Relaxed structures from a DFT study of an adlayer of atomic Zn on Ir(111)

They can include metastable forms and reference structures, such as a clean host or a free molecule. Learned potentials proposed many of the starting structures, and made any amorphous part.

A slab (Ir96Zn18), relaxed in rev-vdW-DF2 with the first 64 atoms held:
114
Lattice="10.9144 0 0 -5.4572 9.4522 0 0 0 27.5" pbc="T T F"
Ir 1.364 0.788 6
Ir 4.093 0.788 6
Ir 6.822 0.788 6
Ir 9.55 0.788 6
Ir 0 3.151 6
Ir 2.729 3.151 6
Ir 5.457 3.151 6
Ir 8.186 3.151 6
Ir -1.364 5.514 6
Ir 1.364 5.514 6
Ir 4.093 5.514 6
Ir 6.822 5.514 6
Ir -2.729 7.877 6
Ir 0 7.877 6
Ir 2.729 7.877 6
Ir 5.457 7.877 6
Ir 0 0 8.228
Ir 2.729 0 8.228
Ir 5.457 0 8.228
Ir 8.186 0 8.228
Ir -1.364 2.363 8.228
Ir 1.364 2.363 8.228
Ir 4.093 2.363 8.228
Ir 6.822 2.363 8.228
Ir -2.729 4.726 8.228
Ir 0 4.726 8.228
Ir 2.729 4.726 8.228
Ir 5.457 4.726 8.228
Ir -4.093 7.089 8.228
Ir -1.364 7.089 8.228
Ir 1.364 7.089 8.228
Ir 4.093 7.089 8.228
Ir 0 1.575 10.456
Ir 2.729 1.575 10.456
Ir 5.457 1.575 10.456
Ir 8.186 1.575 10.456
Ir -1.364 3.938 10.456
Ir 1.364 3.938 10.456
Ir 4.093 3.938 10.456
Ir 6.822 3.938 10.456
Ir -2.729 6.301 10.456
Ir 0 6.301 10.456
Ir 2.729 6.301 10.456
Ir 5.457 6.301 10.456
Ir -4.093 8.665 10.456
Ir -1.364 8.665 10.456
Ir 1.364 8.665 10.456
Ir 4.093 8.665 10.456
Ir 1.364 0.788 12.684
Ir 4.093 0.788 12.684
Ir 6.822 0.788 12.684
Ir 9.55 0.788 12.684
Ir 0 3.151 12.684
Ir 2.729 3.151 12.684
Ir 5.457 3.151 12.684
Ir 8.186 3.151 12.684
Ir -1.364 5.514 12.684
Ir 1.364 5.514 12.684
Ir 4.093 5.514 12.684
Ir 6.822 5.514 12.684
Ir -2.729 7.877 12.684
Ir 0 7.877 12.684
Ir 2.729 7.877 12.684
Ir 5.457 7.877 12.684
Ir 0.002 0 14.891
Ir 2.733 0.005 14.902
Ir -1.362 2.36 14.896
Ir 1.372 2.358 14.901
Ir 4.091 2.356 14.902
Ir 6.822 2.359 14.891
Ir -2.728 4.726 14.887
Ir 0.004 4.725 14.895
Ir 2.73 4.724 14.89
Ir 5.459 4.723 14.891
Ir -4.089 7.089 14.891
Ir -1.361 7.09 14.891
Ir 1.368 7.094 14.898
Ir 4.093 7.088 14.888
Ir 0.007 9.448 14.9
Ir 2.726 9.446 14.898
Ir 0.004 1.567 17.118
Ir 5.473 1.573 17.115
Ir 8.195 1.574 17.112
Ir -1.357 3.934 17.116
Ir 1.373 3.938 17.117
Ir 4.104 3.942 17.11
Ir 6.831 3.936 17.119
Ir -2.722 6.294 17.119
Ir 0.006 6.293 17.112
Ir 2.744 6.295 17.116
Ir 5.468 6.295 17.116
Ir -4.09 8.653 17.109
Ir -1.355 8.651 17.114
Ir 4.106 8.653 17.116
Ir 2.738 1.57 17.177
Ir 1.376 8.657 17.178
Zn 5.382 0.043 19.285
Zn 8.279 0.039 19.296
Zn -1.366 2.382 19.321
Zn 1.295 2.403 19.299
Zn 4.18 2.439 19.293
Zn 6.858 2.377 19.309
Zn -2.722 4.721 19.322
Zn -0.017 4.717 19.321
Zn 2.749 4.716 19.309
Zn 5.484 4.747 19.321
Zn -1.359 7.049 19.309
Zn 1.377 6.989 19.296
Zn 4.109 7.079 19.312
Zn 6.816 7.053 19.321
Zn -2.751 9.335 19.293
Zn -5.438 9.438 19.308
Zn 2.761 1.55 21.319
Zn 1.341 8.679 21.327

A slab (Ir96Zn18), relaxed in rev-vdW-DF2 with the first 64 atoms held:
114
Lattice="10.9144 0 0 -5.4572 9.4522 0 0 0 27.5" pbc="T T F"
Ir 1.364 0.788 6
Ir 4.093 0.788 6
Ir 6.822 0.788 6
Ir 9.55 0.788 6
Ir 0 3.151 6
Ir 2.729 3.151 6
Ir 5.457 3.151 6
Ir 8.186 3.151 6
Ir -1.364 5.514 6
Ir 1.364 5.514 6
Ir 4.093 5.514 6
Ir 6.822 5.514 6
Ir -2.729 7.877 6
Ir 0 7.877 6
Ir 2.729 7.877 6
Ir 5.457 7.877 6
Ir 0 0 8.228
Ir 2.729 0 8.228
Ir 5.457 0 8.228
Ir 8.186 0 8.228
Ir -1.364 2.363 8.228
Ir 1.364 2.363 8.228
Ir 4.093 2.363 8.228
Ir 6.822 2.363 8.228
Ir -2.729 4.726 8.228
Ir 0 4.726 8.228
Ir 2.729 4.726 8.228
Ir 5.457 4.726 8.228
Ir -4.093 7.089 8.228
Ir -1.364 7.089 8.228
Ir 1.364 7.089 8.228
Ir 4.093 7.089 8.228
Ir 0 1.575 10.456
Ir 2.729 1.575 10.456
Ir 5.457 1.575 10.456
Ir 8.186 1.575 10.456
Ir -1.364 3.938 10.456
Ir 1.364 3.938 10.456
Ir 4.093 3.938 10.456
Ir 6.822 3.938 10.456
Ir -2.729 6.301 10.456
Ir 0 6.301 10.456
Ir 2.729 6.301 10.456
Ir 5.457 6.301 10.456
Ir -4.093 8.665 10.456
Ir -1.364 8.665 10.456
Ir 1.364 8.665 10.456
Ir 4.093 8.665 10.456
Ir 1.364 0.788 12.684
Ir 4.093 0.788 12.684
Ir 6.822 0.788 12.684
Ir 9.55 0.788 12.684
Ir 0 3.151 12.684
Ir 2.729 3.151 12.684
Ir 5.457 3.151 12.684
Ir 8.186 3.151 12.684
Ir -1.364 5.514 12.684
Ir 1.364 5.514 12.684
Ir 4.093 5.514 12.684
Ir 6.822 5.514 12.684
Ir -2.729 7.877 12.684
Ir 0 7.877 12.684
Ir 2.729 7.877 12.684
Ir 5.457 7.877 12.684
Ir 0.005 0.001 14.887
Ir 2.732 0.005 14.9
Ir 5.46 0.002 14.892
Ir 8.188 -0.001 14.889
Ir -1.361 2.363 14.89
Ir 1.374 2.357 14.899
Ir 4.092 2.359 14.9
Ir 6.823 2.368 14.902
Ir 0.001 4.723 14.893
Ir 2.731 4.723 14.891
Ir 5.464 4.719 14.905
Ir 8.182 4.721 14.9
Ir -4.089 7.088 14.893
Ir -1.364 7.087 14.896
Ir 1.366 7.089 14.886
Ir 4.095 7.087 14.891
Ir 0.007 1.566 17.116
Ir 5.468 1.563 17.114
Ir 8.203 1.563 17.11
Ir -1.349 3.929 17.117
Ir 1.373 3.938 17.113
Ir 4.095 3.938 17.114
Ir -2.72 6.302 17.117
Ir 0.011 6.297 17.114
Ir 2.737 6.3 17.118
Ir 5.463 6.305 17.112
Ir -4.09 8.659 17.115
Ir -1.35 8.655 17.115
Ir 1.377 8.657 17.118
Ir 4.102 8.659 17.114
Ir 2.736 1.569 17.179
Ir 6.83 3.933 17.178
Zn 6.864 2.25 19.295
Zn 9.547 2.349 19.311
Zn 1.288 2.406 19.299
Zn 4.184 2.404 19.283
Zn 0.017 4.745 19.322
Zn 2.706 4.742 19.31
Zn -2.644 4.761 19.297
Zn 5.382 4.806 19.295
Zn -1.329 7.079 19.321
Zn 1.373 7.086 19.321
Zn 4.08 7.112 19.322
Zn 6.815 7.078 19.308
Zn -2.72 9.348 19.295
Zn 0.01 9.414 19.311
Zn 2.75 9.418 19.322
Zn 5.456 9.442 19.31
Zn 2.753 1.577 21.325
Zn 6.782 3.93 21.322

A slab (Ir96Zn19), relaxed in rev-vdW-DF2 with the first 64 atoms held:
115
Lattice="10.9144 0 0 -5.4572 9.4522 0 0 0 27.5" pbc="T T F"
Ir 1.364 0.788 6
Ir 4.093 0.788 6
Ir 6.822 0.788 6
Ir 9.55 0.788 6
Ir 0 3.151 6
Ir 2.729 3.151 6
Ir 5.457 3.151 6
Ir 8.186 3.151 6
Ir -1.364 5.514 6
Ir 1.364 5.514 6
Ir 4.093 5.514 6
Ir 6.822 5.514 6
Ir -2.729 7.877 6
Ir 0 7.877 6
Ir 2.729 7.877 6
Ir 5.457 7.877 6
Ir 0 0 8.228
Ir 2.729 0 8.228
Ir 5.457 0 8.228
Ir 8.186 0 8.228
Ir -1.364 2.363 8.228
Ir 1.364 2.363 8.228
Ir 4.093 2.363 8.228
Ir 6.822 2.363 8.228
Ir -2.729 4.726 8.228
Ir 0 4.726 8.228
Ir 2.729 4.726 8.228
Ir 5.457 4.726 8.228
Ir -4.093 7.089 8.228
Ir -1.364 7.089 8.228
Ir 1.364 7.089 8.228
Ir 4.093 7.089 8.228
Ir 0 1.575 10.456
Ir 2.729 1.575 10.456
Ir 5.457 1.575 10.456
Ir 8.186 1.575 10.456
Ir -1.364 3.938 10.456
Ir 1.364 3.938 10.456
Ir 4.093 3.938 10.456
Ir 6.822 3.938 10.456
Ir -2.729 6.301 10.456
Ir 0 6.301 10.456
Ir 2.729 6.301 10.456
Ir 5.457 6.301 10.456
Ir -4.093 8.665 10.456
Ir -1.364 8.665 10.456
Ir 1.364 8.665 10.456
Ir 4.093 8.665 10.456
Ir 1.364 0.788 12.684
Ir 4.093 0.788 12.684
Ir 6.822 0.788 12.684
Ir 9.55 0.788 12.684
Ir 0 3.151 12.684
Ir 2.729 3.151 12.684
Ir 5.457 3.151 12.684
Ir 8.186 3.151 12.684
Ir -1.364 5.514 12.684
Ir 1.364 5.514 12.684
Ir 4.093 5.514 12.684
Ir 6.822 5.514 12.684
Ir -2.729 7.877 12.684
Ir 0 7.877 12.684
Ir 2.729 7.877 12.684
Ir 5.457 7.877 12.684
Ir 5.452 0.004 14.906
Ir 8.186 -0.001 14.903
Ir -1.358 2.354 14.909
Ir 1.365 2.365 14.894
Ir 4.102 2.368 14.882
Ir 6.833 2.362 14.901
Ir -2.712 4.723 14.895
Ir 0.005 4.725 14.877
Ir 2.733 4.725 14.926
Ir 5.457 4.712 14.901
Ir -4.089 7.094 14.895
Ir -1.369 7.091 14.9
Ir 1.374 7.087 14.906
Ir 4.088 7.086 14.884
Ir -2.723 9.445 14.912
Ir 5.46 9.439 14.903
Ir 0.02 1.544 17.115
Ir 2.747 1.574 17.062
Ir 5.473 1.594 17.112
Ir 8.196 1.572 17.125
Ir -1.325 3.919 17.119
Ir 1.363 3.945 17.12
Ir 6.857 3.944 17.104
Ir -2.737 6.298 17.115
Ir -0.003 6.3 17.065
Ir 5.468 6.289 17.056
Ir 4.086 8.644 17.116
Ir 1.358 8.666 17.115
Ir 4.091 3.925 17.159
Ir 2.752 6.293 17.157
Ir -1.353 8.643 17.163
Ir -4.077 8.664 17.152
Zn 1.688 0.988 19.31
Zn 3.999 2.047 19.318
Zn 0.015 5.028 19.317
Zn 6.599 5.573 19.272
Zn 4.522 7.039 19.332
Zn 0.261 7.557 19.314
Zn 10.31 0.121 19.425
Zn 6.037 0.544 19.437
Zn 6.293 2.995 19.444
Zn 2.59 8.561 19.417
Zn -0.372 2.595 19.453
Zn 8.532 4.038 19.493
Zn 2.04 3.551 19.643
Zn -2.004 6.597 19.639
Zn 4.308 4.575 19.839
Zn -4.066 8.01 19.938
Zn 2.254 6.058 20.006
Zn -1.744 9.061 20.04
Zn 8.302 1.562 20.186

A slab (Ir96Zn19), relaxed in rev-vdW-DF2 with the first 64 atoms held:
115
Lattice="10.9144 0 0 -5.4572 9.4522 0 0 0 27.5" pbc="T T F"
Ir 1.364 0.788 6
Ir 4.093 0.788 6
Ir 6.822 0.788 6
Ir 9.55 0.788 6
Ir 0 3.151 6
Ir 2.729 3.151 6
Ir 5.457 3.151 6
Ir 8.186 3.151 6
Ir -1.364 5.514 6
Ir 1.364 5.514 6
Ir 4.093 5.514 6
Ir 6.822 5.514 6
Ir -2.729 7.877 6
Ir 0 7.877 6
Ir 2.729 7.877 6
Ir 5.457 7.877 6
Ir 0 0 8.228
Ir 2.729 0 8.228
Ir 5.457 0 8.228
Ir 8.186 0 8.228
Ir -1.364 2.363 8.228
Ir 1.364 2.363 8.228
Ir 4.093 2.363 8.228
Ir 6.822 2.363 8.228
Ir -2.729 4.726 8.228
Ir 0 4.726 8.228
Ir 2.729 4.726 8.228
Ir 5.457 4.726 8.228
Ir -4.093 7.089 8.228
Ir -1.364 7.089 8.228
Ir 1.364 7.089 8.228
Ir 4.093 7.089 8.228
Ir 0 1.575 10.456
Ir 2.729 1.575 10.456
Ir 5.457 1.575 10.456
Ir 8.186 1.575 10.456
Ir -1.364 3.938 10.456
Ir 1.364 3.938 10.456
Ir 4.093 3.938 10.456
Ir 6.822 3.938 10.456
Ir -2.729 6.301 10.456
Ir 0 6.301 10.456
Ir 2.729 6.301 10.456
Ir 5.457 6.301 10.456
Ir -4.093 8.665 10.456
Ir -1.364 8.665 10.456
Ir 1.364 8.665 10.456
Ir 4.093 8.665 10.456
Ir 1.364 0.788 12.684
Ir 4.093 0.788 12.684
Ir 6.822 0.788 12.684
Ir 9.55 0.788 12.684
Ir 0 3.151 12.684
Ir 2.729 3.151 12.684
Ir 5.457 3.151 12.684
Ir 8.186 3.151 12.684
Ir -1.364 5.514 12.684
Ir 1.364 5.514 12.684
Ir 4.093 5.514 12.684
Ir 6.822 5.514 12.684
Ir -2.729 7.877 12.684
Ir 0 7.877 12.684
Ir 2.729 7.877 12.684
Ir 5.457 7.877 12.684
Ir 5.449 0.003 14.897
Ir 1.36 2.37 14.895
Ir 4.098 2.369 14.891
Ir 6.828 2.356 14.908
Ir 9.553 2.352 14.899
Ir -2.721 4.728 14.907
Ir 0.003 4.721 14.874
Ir 2.737 4.727 14.916
Ir 5.461 4.72 14.908
Ir -4.08 7.087 14.893
Ir -1.366 7.088 14.921
Ir 1.37 7.085 14.896
Ir 4.103 7.088 14.885
Ir 5.451 9.441 14.893
Ir -2.716 9.451 14.902
Ir 2.725 9.451 14.911
Ir 0.016 1.543 17.111
Ir 2.727 1.584 17.078
Ir 5.453 1.579 17.12
Ir 8.204 1.571 17.139
Ir -1.336 3.912 17.091
Ir 4.098 3.928 17.145
Ir 6.845 3.927 17.116
Ir 1.373 3.955 17.122
Ir 0.007 6.276 17.075
Ir 2.76 6.305 17.116
Ir 5.489 6.298 17.091
Ir 4.083 8.647 17.124
Ir -4.079 8.677 17.078
Ir 1.352 8.659 17.097
Ir -2.73 6.304 17.177
Ir -1.343 8.649 17.167
Zn 1.567 0.75 19.271
Zn -0.21 4.81 19.305
Zn 5.882 0.301 19.39
Zn 3.88 1.797 19.39
Zn 6.138 2.777 19.405
Zn 8.391 3.776 19.389
Zn 6.398 5.263 19.363
Zn 4.363 6.735 19.372
Zn -0.003 7.346 19.372
Zn -4.106 7.676 19.426
Zn 2.46 8.29 19.383
Zn -0.532 2.322 19.537
Zn 1.87 3.239 19.605
Zn 2.078 5.714 19.563
Zn 4.741 9.296 19.584
Zn 4.139 4.276 20.127
Zn -2.178 6.235 20.116
Zn -1.915 8.795 20.121
Zn 8.136 1.29 20.151

A slab (Ir96Zn19), relaxed in rev-vdW-DF2 with the first 64 atoms held:
115
Lattice="10.9144 0 0 -5.4572 9.4522 0 0 0 27.5" pbc="T T F"
Ir 1.364 0.788 6
Ir 4.093 0.788 6
Ir 6.822 0.788 6
Ir 9.55 0.788 6
Ir 0 3.151 6
Ir 2.729 3.151 6
Ir 5.457 3.151 6
Ir 8.186 3.151 6
Ir -1.364 5.514 6
Ir 1.364 5.514 6
Ir 4.093 5.514 6
Ir 6.822 5.514 6
Ir -2.729 7.877 6
Ir 0 7.877 6
Ir 2.729 7.877 6
Ir 5.457 7.877 6
Ir 0 0 8.228
Ir 2.729 0 8.228
Ir 5.457 0 8.228
Ir 8.186 0 8.228
Ir -1.364 2.363 8.228
Ir 1.364 2.363 8.228
Ir 4.093 2.363 8.228
Ir 6.822 2.363 8.228
Ir -2.729 4.726 8.228
Ir 0 4.726 8.228
Ir 2.729 4.726 8.228
Ir 5.457 4.726 8.228
Ir -4.093 7.089 8.228
Ir -1.364 7.089 8.228
Ir 1.364 7.089 8.228
Ir 4.093 7.089 8.228
Ir 0 1.575 10.456
Ir 2.729 1.575 10.456
Ir 5.457 1.575 10.456
Ir 8.186 1.575 10.456
Ir -1.364 3.938 10.456
Ir 1.364 3.938 10.456
Ir 4.093 3.938 10.456
Ir 6.822 3.938 10.456
Ir -2.729 6.301 10.456
Ir 0 6.301 10.456
Ir 2.729 6.301 10.456
Ir 5.457 6.301 10.456
Ir -4.093 8.665 10.456
Ir -1.364 8.665 10.456
Ir 1.364 8.665 10.456
Ir 4.093 8.665 10.456
Ir 1.364 0.788 12.684
Ir 4.093 0.788 12.684
Ir 6.822 0.788 12.684
Ir 9.55 0.788 12.684
Ir 0 3.151 12.684
Ir 2.729 3.151 12.684
Ir 5.457 3.151 12.684
Ir 8.186 3.151 12.684
Ir -1.364 5.514 12.684
Ir 1.364 5.514 12.684
Ir 4.093 5.514 12.684
Ir 6.822 5.514 12.684
Ir -2.729 7.877 12.684
Ir 0 7.877 12.684
Ir 2.729 7.877 12.684
Ir 5.457 7.877 12.684
Ir -0.004 0.009 14.896
Ir 2.734 0.007 14.887
Ir -1.359 2.356 14.883
Ir 1.371 2.361 14.921
Ir 4.096 2.357 14.906
Ir 6.831 2.365 14.908
Ir 0.006 4.724 14.896
Ir 2.736 4.726 14.879
Ir 5.47 4.726 14.893
Ir 8.185 4.724 14.921
Ir -4.08 7.085 14.896
Ir -1.372 7.094 14.898
Ir 1.36 7.087 14.911
Ir 4.087 7.076 14.894
Ir 0.007 9.448 14.909
Ir 2.73 9.444 14.897
Ir 8.213 1.55 17.105
Ir 0.012 1.586 17.15
Ir 5.481 1.571 17.117
Ir -1.353 3.916 17.075
Ir 1.395 3.939 17.105
Ir 4.119 3.941 17.079
Ir -0.015 6.299 17.108
Ir 2.715 6.282 17.126
Ir 5.475 6.313 17.088
Ir 4.107 8.631 17.098
Ir -4.095 8.667 17.062
Ir -1.368 8.675 17.116
Ir 1.382 8.658 17.134
Ir 2.735 1.561 17.155
Ir 6.819 3.942 17.171
Ir -2.71 6.287 17.162
Zn 9.292 2.524 19.325
Zn 5.005 2.979 19.349
Zn 2.962 4.459 19.336
Zn -1.399 5.056 19.345
Zn 5.613 7.939 19.258
Zn 4.734 0.487 19.404
Zn 6.986 1.503 19.407
Zn 1.056 6.014 19.429
Zn -0.979 7.465 19.403
Zn -2.995 9.005 19.364
Zn 8.97 0.043 19.463
Zn 0.668 3.427 19.535
Zn 5.378 5.404 19.492
Zn 3.326 7.025 19.566
Zn 0.427 0.963 19.778
Zn -3.324 6.519 20.028
Zn 2.729 2.008 20.087
Zn 7.33 3.963 20.121
Zn 1.274 8.471 20.168
